Relaxed point defects in Al2SbAs (P-4m2)

Each is one defect in a periodic cell, named by the atoms that it adds and removes. Nearby atoms may have rearranged, and its site needn't be the most stable one. Unless it was free, the lattice is the bulk crystal's, which may come from another functional.

One interstitial Se atom (Al24As12Sb12Se, charge -2), relaxed in r2SCAN+rVV10:
49
Lattice="-4.1769 -8.3538 -5.9204 4.1769 -8.3538 5.9204 -8.3538 4.1769 5.9204" pbc="T T T"
Se -4.152 -8.36 -2.968
As -6.418 -6.15 -2.968
Al -2.033 -12.582 -1.595
Al -6.174 -8.385 -1.649
Al -2.163 -8.331 -1.611
Al -6.339 -4.171 -1.564
Al -2.057 -4.085 -1.574
Sb 0.018 -12.585 0.031
Sb -4.175 -12.474 -0.027
Sb -0.047 -8.342 0.009
Sb -8.415 -4.165 0.048
Sb -4.198 -4.232 -0.024
Sb -4.181 -8.341 0.228
Al 0.006 -14.697 1.634
Al -0.037 -10.464 1.561
Al -8.285 -6.321 1.586
Al -0.008 -6.226 1.558
Al -4.219 -2.156 1.567
Al -8.345 -2.034 1.608
Al 0.025 -2.009 1.621
Al -4.153 -10.446 1.678
Al -4.143 -6.238 1.701
As 2.032 -10.429 2.92
As -2.203 -2.249 2.93
As -2.06 -10.457 3.006
As -6.265 -10.446 2.96
As -10.283 -6.397 2.973
As -2.031 -6.272 2.992
As -6.24 -6.236 3.004
As -6.269 -2.091 2.961
As -10.333 -1.907 2.99
Al -6.268 -12.56 4.243
Al 2.059 -8.339 4.206
Al -6.266 -8.354 4.324
Al -2.038 -8.357 4.319
Al -2.118 -4.21 4.337
Al -6.256 -0.005 4.32
Al -6.302 -4.155 4.355
Sb 0.043 -8.369 5.921
Sb -4.148 -8.344 5.882
Sb -4.199 -4.19 5.944
Sb -4.122 -0.016 5.863
Sb -8.328 0.061 5.934
Al -4.222 -6.281 7.517
Al -0.05 -6.221 7.461
Al -4.175 -2.076 7.504
As -2.11 -6.304 8.831
As -6.288 -2.075 8.832
Sb -4.2 -4.172 11.612

One interstitial Se atom (Al24As12Sb12Se), relaxed in r2SCAN+rVV10:
49
Lattice="-4.1769 -8.3538 -5.9204 4.1769 -8.3538 5.9204 -8.3538 4.1769 5.9204" pbc="T T T"
Sb -4.211 -8.328 -5.856
As -6.377 -6.272 -2.97
Se -3.089 -6.883 -2.101
Al -2.057 -3.943 -1.669
Al -2.155 -12.587 -1.613
Al -6.266 -8.36 -1.599
Al -6.287 -4.213 -1.579
Al -2.18 -8.909 -1.328
Sb -0.101 -12.504 -0.008
Sb -0.01 -8.367 -0.013
Sb -8.365 -4.197 0.039
Sb -4.146 -4.208 -0.04
Sb -0.023 -4.18 -0.034
Sb -4.315 -8.555 0.198
Al -8.072 -2.059 1.509
Al -0.059 -14.589 1.63
Al -0.034 -10.427 1.613
Al -8.321 -6.294 1.618
Al -4.163 -6.311 1.574
Al -0.052 -6.258 1.557
Al -4.118 -2.13 1.578
Al -0.032 -2.109 1.577
Al -4.278 -10.603 1.754
As -10.207 -1.269 2.321
As -10.46 -6.433 2.888
As -2.093 -6.255 2.945
As 2.036 -6.253 2.925
As -2.123 -10.467 2.996
As 2.054 -10.233 2.963
As -6.245 -6.3 2.977
As -6.143 -2.11 3.001
As -2.067 -2.104 2.972
As -6.358 -10.497 3.069
Al -2.066 -8.339 4.284
Al -6.266 -4.216 4.321
Al -2.108 -4.181 4.327
Al -6.264 -0.007 4.339
Al -6.321 -12.567 4.402
Al -6.308 -8.377 4.379
Al 2.065 -8.232 4.36
Sb -0.026 -8.371 5.942
Sb -4.133 -8.292 5.878
Sb -4.19 -4.166 5.927
Sb -0.045 -4.229 5.943
Sb -4.175 -0.006 5.927
Al -0.102 -6.298 7.544
Al -4.217 -6.233 7.535
Al -4.205 -2.088 7.53
As -2.156 -6.272 8.923

One interstitial Se atom (Al24As12Sb12Se, charge +2), relaxed in r2SCAN+rVV10:
49
Lattice="-4.1769 -8.3538 -5.9204 4.1769 -8.3538 5.9204 -8.3538 4.1769 5.9204" pbc="T T T"
As -6.46 -6.303 -2.916
Se -2.718 -6.226 -2.577
Al -6.219 -4.169 -1.691
Al -2.109 -12.524 -1.581
Al -2.18 -8.463 -1.463
Al -6.309 -8.371 -1.549
Al -2.197 -4.02 -1.455
Sb -8.317 -4.275 -0.11
Sb -4.185 -12.537 0.029
Sb -0.025 -12.516 0.029
Sb -0.014 -8.295 -0.019
Sb -0.038 -4.182 0.009
Sb -4.256 -8.366 0.085
Sb -8.37 -8.337 0.082
Sb -4.277 -4.142 0.097
Sb -0.048 -0.011 0.051
As -9.743 -2.109 1.1
Al -7.425 -2.14 1.37
Al -0.318 -14.615 1.586
Al -4.245 -10.472 1.625
Al -0.05 -10.4 1.56
Al -4.177 -6.267 1.638
Al -0.018 -6.247 1.624
Al 0.023 -2.104 1.623
Al -8.321 -6.249 1.677
Al -4.005 -2.054 1.663
As -2.119 -10.442 2.92
As -6.307 -10.46 2.992
As 2.005 -10.423 2.968
As -6.247 -6.268 3.015
As -2.092 -6.253 2.978
As 2.06 -6.254 2.986
As -10.428 -6.249 2.973
As -1.987 -2.105 3.038
As -5.931 -2.072 3.192
Al -2.007 -8.375 4.249
Al -6.352 -12.521 4.332
Al -6.308 -8.385 4.327
Al 2.054 -8.329 4.34
Al -6.227 -4.233 4.401
Al -2.088 -4.197 4.37
Al -6.27 0.071 4.41
Sb -4.12 -8.311 5.857
Sb -0.014 -8.359 5.954
Sb -4.16 -4.228 5.997
Al -0.133 -6.261 7.524
Al -4.238 -6.303 7.605
Al -4.219 -2.105 7.552
As -2.167 -6.269 8.927

One interstitial Se atom (Al24As12Sb12Se, charge +1, atomic moments summing to 0.5 μB), loosely relaxed in r2SCAN+rVV10:
49
Lattice="-4.1769 -8.3538 -5.9204 4.1769 -8.3538 5.9204 -8.3538 4.1769 5.9204" pbc="T T T"
As -6.363 -6.324 -3.013
Se -3.122 -5.571 -2.177
Al -2.028 -8.639 -1.657
Al -6.226 -4.229 -1.678
Al -2.07 -12.646 -1.587
Al -6.233 -8.367 -1.601
Al -2.14 -3.581 -1.366
Sb -8.289 -4.263 -0.065
Sb -4.156 -12.537 0.002
Sb -4.112 -8.344 -0.043
Sb -4.29 -4.038 0.162
Al -8.05 -2.127 1.461
Al -0.08 -14.605 1.591
Al -4.18 -10.433 1.565
Al -0.051 -10.427 1.556
Al -8.288 -6.322 1.584
Al -4.133 -6.267 1.588
Al -0.041 -6.278 1.564
Al 0.066 -2.107 1.619
Al -4.111 -1.949 1.724
As -10.178 -2.899 2.376
As -2.101 -10.459 2.945
As -6.26 -10.449 2.942
As -10.373 -6.484 2.928
As -6.215 -6.295 2.956
As -2.072 -6.286 2.966
As -6.18 -2.072 3.046
As -2.003 -2.102 2.987
Al -6.25 -12.518 4.314
Al -6.243 -8.385 4.307
Al -2.08 -8.381 4.314
Al 2.074 -8.248 4.301
Al -6.214 -4.216 4.32
Al -2.047 -4.199 4.317
Al -6.259 0.042 4.346
Sb -8.32 -8.37 5.913
Sb -4.167 -8.346 5.922
Sb 0 -8.335 5.918
Sb -8.334 -4.175 5.864
Sb -4.133 -4.189 5.907
Sb -8.358 0.013 5.905
Sb -4.142 -0.033 5.9
Sb -8.349 4.144 5.902
Al -4.174 -6.255 7.51
Al -0.09 -6.258 7.51
Al -4.167 -2.106 7.497
As -6.298 -6.055 8.79
As -6.278 -2.083 8.812
As -2.134 -6.257 8.896
